Relaxed crystal structures

PdCuH (P4/mmm), relaxed in r2SCAN+rVV10:
{"group": "P4/mmm", "cell": {"a": 2.794, "c": 3.703}, "sites": [["Pd", "1a", 0, 0, 0], ["Cu", "1d", 0.5, 0.5, 0.5], ["H", "1c", 0.5, 0.5, 0]]}

SrNH (Pnma), relaxed in r2SCAN+rVV10:
{"group": "Pnma", "cell": {"a": 7.564, "b": 4.019, "c": 5.454}, "sites": [["Sr", "4c", 0.1006, 0.25, 0.2514], ["N", "4c", 0.1263, 0.25, 0.7243], ["H", "4c", 0.23, 0.25, 0.8456]]}

BaNH (Pnma), relaxed in r2SCAN+rVV10:
{"group": "Pnma", "cell": {"a": 8.033, "b": 4.155, "c": 6.115}, "sites": [["Ba", "4c", 0.1527, 0.25, 0.3276], ["N", "4c", 0.1001, 0.25, 0.7419], ["H", "4c", 0.0405, 0.25, 0.8923]]}

BaNH (P4/nmm), relaxed in r2SCAN+rVV10:
{"group": "P4/nmm", "origin": 2, "cell": {"a": 4.143, "c": 6.334}, "sites": [["Ba", "2c", 0.25, 0.25, 0.2016], ["N", "2c", 0.25, 0.25, 0.8016], ["H", "2c", 0.25, 0.25, 0.638]]}

BaPH (P21/m), relaxed in r2SCAN+rVV10:
{"group": "P2_1/m", "cell": {"a": 4.52, "b": 4.907, "c": 6.671, "beta": 96.73}, "sites": [["Ba", "2e", 0.2489, 0.25, 0.2504], ["P", "2e", 0.249, 0.25, 0.7475], ["H", "2e", 0.522, 0.25, 0.8833]]}

BaNH (I4mm), relaxed in r2SCAN+rVV10:
{"group": "I4mm", "cell": {"a": 4.034, "c": 6.314}, "sites": [["Ba", "2a", 0, 0, 0], ["N", "2a", 0, 0, 0.4019], ["H", "2a", 0, 0, 0.5661]]}

KPtH (I4/mmm), relaxed in r2SCAN+rVV10:
{"group": "I4/mmm", "cell": {"a": 9.081, "c": 5.585}, "sites": [["Pt", "8h", 0.1464, 0.1464, 0], ["H", "8i", 0.2766, 0, 0], ["K", "8j", 0.229, 0.5, 0]]}

BaNH (Cmcm), relaxed in r2SCAN+rVV10:
{"group": "Cmcm", "cell": {"a": 5.606, "b": 6.475, "c": 5.89}, "sites": [["Ba", "4c", 0, 0.1989, 0.25], ["N", "4c", 0, 0.8076, 0.25], ["H", "4c", 0, 0.6472, 0.25]]}

BaNH (Ibam), relaxed in r2SCAN+rVV10:
{"group": "Ibam", "cell": {"a": 11.534, "b": 6.39, "c": 5.872}, "sites": [["Ba", "8j", 0.1261, 0.1985, 0], ["N", "8j", 0.1266, 0.8021, 0], ["H", "8j", 0.1286, 0.6398, 0]]}

LaHTe (P63/mmc), relaxed in r2SCAN+rVV10:
{"group": "P6_3/mmc", "cell": {"a": 4.231, "c": 8.793}, "sites": [["La", "2c", "1/3", "2/3", 0.25], ["H", "2d", "1/3", "2/3", 0.75], ["Te", "2a", 0, 0, 0]]}
